Relaxed structures: P63/mmc Ti(10-10) on R-3c Al2O3(01-12)

5 cells of Ti(10-10) on 3 of Al2O3(01-12), with [0001] along [2-1-10]; the film is strained by +4.7% and +2.4% in the plane and −3.1% along its normal. The learned potential PET-MAD placed the film on the substrate, for up to three pairs of terminations. DFT then relaxed up to 6 Å on each side of the interface, with the rest of the substrate held and the rest of the film rigid, and the same atoms of each slab alone.

The interface (Al60O90Ti50), relaxed in r2SCAN+rVV10:
200
Lattice="4.7491 0 0 0 15.3436 0 0 0 43.2" pbc="T T F"
O 3.141 1.017 7.533
O 3.983 3.575 7.535
O 3.141 6.132 7.533
O 3.983 8.689 7.535
O 3.141 11.246 7.533
O 3.983 13.803 7.535
Al 4.614 0.123 7.942
Al 2.51 2.68 7.942
Al 4.614 5.237 7.942
Al 2.51 7.795 7.942
Al 4.614 10.352 7.942
Al 2.51 12.909 7.942
O 0.93 1.597 8.448
O 1.445 4.154 8.448
O 0.93 6.712 8.448
O 1.445 9.268 8.448
O 0.93 11.826 8.448
O 1.445 14.383 8.448
Al 2.357 0.474 9.223
Al 0.019 3.032 9.224
Al 2.357 5.589 9.223
Al 0.019 8.146 9.224
Al 2.357 10.703 9.223
Al 0.019 13.261 9.224
O 3.11 2.291 9.672
O 4.014 4.849 9.673
O 3.11 7.406 9.672
O 4.014 9.964 9.673
O 3.11 12.521 9.672
O 4.014 15.078 9.673
O 1.638 0.562 10.949
O 0.736 3.118 10.95
O 1.638 5.676 10.949
O 0.736 8.232 10.95
O 1.638 10.791 10.949
O 0.736 13.347 10.95
Al 2.376 2.348 11.335
Al 4.748 4.905 11.336
Al 2.376 7.463 11.335
Al 4.748 10.02 11.336
Al 2.376 12.577 11.335
Al 4.748 15.134 11.336
O 3.829 1.233 12.043
O 3.295 3.791 12.043
O 3.829 6.348 12.043
O 3.295 8.905 12.043
O 3.829 11.462 12.043
O 3.295 14.02 12.043
Al 2.375 0.119 12.751
Al 0 2.676 12.751
Al 2.375 5.233 12.751
Al 0 7.79 12.751
Al 2.375 10.348 12.751
Al 0 12.905 12.751
O 1.647 1.909 13.106
O 0.727 4.466 13.106
O 1.647 7.023 13.106
O 0.727 9.58 13.106
O 1.647 12.138 13.106
O 0.727 14.695 13.106
O 3.102 0.206 14.452
O 4.022 2.763 14.452
O 3.102 5.32 14.452
O 4.022 7.878 14.452
O 3.102 10.435 14.452
O 4.022 12.992 14.452
Al 2.375 1.996 14.807
Al 0 4.553 14.807
Al 2.375 7.11 14.807
Al 0 9.668 14.807
Al 2.375 12.225 14.807
Al 0 14.782 14.807
O 0.92 0.881 15.515
O 1.454 3.438 15.515
O 0.92 5.996 15.515
O 1.454 8.553 15.515
O 0.92 11.11 15.515
O 1.454 13.667 15.515
Al 0 2.323 16.223
Al 2.375 4.881 16.223
Al 0 7.438 16.223
Al 2.375 9.995 16.223
Al 0 12.552 16.223
Al 2.375 15.11 16.223
O 3.102 1.556 16.578
O 4.022 4.114 16.578
O 3.102 6.671 16.578
O 4.022 9.228 16.578
O 3.102 11.785 16.578
O 4.022 14.343 16.578
O 0.727 2.411 17.924
O 1.647 4.968 17.924
O 0.727 7.525 17.924
O 1.647 10.082 17.924
O 0.727 12.64 17.924
O 1.647 15.197 17.924
Al 2.375 1.643 18.279
Al 0 4.201 18.279
Al 2.375 6.758 18.279
Al 0 9.315 18.279
Al 2.375 11.873 18.279
Al 0 14.43 18.279
O 3.83 0.527 18.981
O 3.296 3.083 18.985
O 3.83 5.642 18.987
O 3.294 8.2 18.986
O 3.83 10.759 18.984
O 3.294 13.316 18.984
Al 0.005 1.972 19.689
Al 2.374 4.524 19.703
Al 0.003 7.078 19.708
Al 2.37 9.636 19.701
Al 0.007 12.196 19.691
Al 2.367 14.759 19.682
O 1.652 1.206 20.047
O 0.725 3.756 20.061
O 1.651 6.312 20.069
O 0.724 8.875 20.067
O 1.652 11.435 20.061
O 0.723 13.994 20.053
O 4.04 2.025 21.386
O 3.104 4.587 21.391
O 4.029 7.159 21.399
O 3.091 9.733 21.395
O 4.039 12.294 21.385
O 3.083 14.853 21.38
Al 2.406 1.286 21.736
Al 4.702 14.076 21.736
Al 4.733 3.829 21.768
Al 2.405 6.375 21.777
Al 4.711 8.94 21.767
Al 2.42 11.502 21.751
O 0.937 0.153 22.454
O 1.459 2.691 22.477
O 0.943 5.25 22.506
O 1.437 7.818 22.519
O 0.934 10.386 22.507
O 1.454 12.938 22.49
Al 0.061 1.602 23.179
Al 2.346 4.154 23.237
Al 2.3 9.32 23.245
Al 0.072 11.898 23.202
Al 2.302 14.417 23.157
Al 0.056 6.734 23.255
O 3.982 3.292 23.514
O 3.192 5.874 23.5
O 3.925 8.493 23.496
O 3.189 11.093 23.5
O 3.979 13.668 23.484
O 3.165 0.788 23.592
Ti 3.854 14.779 25.23
Ti 3.465 2.452 25.334
Ti 3.49 5.472 25.418
Ti 3.733 8.403 25.426
Ti 3.384 11.324 25.429
Ti 1.337 0.732 26.023
Ti 1.183 3.829 26.101
Ti 1.257 13.107 26.101
Ti 1.2 6.923 26.166
Ti 1.157 10.006 26.168
Ti 3.59 0.824 27.752
Ti 3.559 3.875 27.806
Ti 3.593 13.12 27.753
Ti 3.569 6.932 27.88
Ti 3.56 9.94 27.871
Ti 1.236 2.321 28.484
Ti 1.21 5.369 28.513
Ti 1.166 8.46 28.539
Ti 1.264 11.581 28.464
Ti 1.173 14.61 28.488
Ti 3.582 2.332 30.256
Ti 3.582 5.4 30.256
Ti 3.582 8.469 30.256
Ti 3.582 11.538 30.256
Ti 3.582 14.606 30.256
Ti 1.209 0.801 30.99
Ti 1.209 3.87 30.99
Ti 1.209 6.939 30.99
Ti 1.209 10.008 30.99
Ti 1.209 13.076 30.99
Ti 3.572 0.794 32.732
Ti 3.572 3.863 32.732
Ti 3.572 6.931 32.732
Ti 3.572 10 32.732
Ti 3.572 13.069 32.732
Ti 1.202 2.332 33.431
Ti 1.202 5.4 33.431
Ti 1.202 8.469 33.431
Ti 1.202 11.538 33.431
Ti 1.202 14.607 33.431
Ti 3.574 2.32 35.047
Ti 3.574 5.388 35.047
Ti 3.574 8.457 35.047
Ti 3.574 11.526 35.047
Ti 3.574 14.595 35.047
Ti 1.196 0.79 35.735
Ti 1.196 3.859 35.735
Ti 1.196 6.928 35.735
Ti 1.196 9.996 35.735
Ti 1.196 13.065 35.735

The strained slab of P63/mmc Ti(10-10) alone (Ti50), relaxed in r2SCAN+rVV10:
50
Lattice="4.7491 0 0 0 15.3436 0 0 0 24" pbc="T T F"
Ti 3.654 2.3 6.815
Ti 3.654 5.36 6.815
Ti 3.653 8.443 6.816
Ti 3.654 11.498 6.815
Ti 3.654 14.574 6.815
Ti 1.283 0.767 7.518
Ti 1.284 3.834 7.517
Ti 1.284 6.903 7.519
Ti 1.283 9.973 7.517
Ti 1.284 13.04 7.518
Ti 3.659 0.76 9.163
Ti 3.659 3.827 9.165
Ti 3.66 6.897 9.162
Ti 3.659 9.966 9.165
Ti 3.659 13.033 9.163
Ti 1.285 2.297 9.879
Ti 1.286 5.367 9.878
Ti 1.287 8.435 9.878
Ti 1.285 11.504 9.879
Ti 1.285 14.572 9.878
Ti 3.663 2.29 11.63
Ti 3.663 5.359 11.63
Ti 3.663 8.427 11.63
Ti 3.663 11.496 11.63
Ti 3.663 14.565 11.63
Ti 1.29 0.76 12.364
Ti 1.29 3.828 12.364
Ti 1.29 6.897 12.364
Ti 1.29 9.966 12.364
Ti 1.29 13.034 12.364
Ti 3.653 0.752 14.106
Ti 3.653 3.821 14.106
Ti 3.653 6.89 14.106
Ti 3.653 9.958 14.106
Ti 3.653 13.027 14.106
Ti 1.283 2.29 14.804
Ti 1.283 5.359 14.804
Ti 1.283 8.427 14.804
Ti 1.283 11.496 14.804
Ti 1.283 14.565 14.804
Ti 3.655 2.278 16.421
Ti 3.655 5.347 16.421
Ti 3.655 8.415 16.421
Ti 3.655 11.484 16.421
Ti 3.655 14.553 16.421
Ti 1.277 0.749 17.109
Ti 1.277 3.817 17.109
Ti 1.277 6.886 17.109
Ti 1.277 9.955 17.109
Ti 1.277 13.023 17.109
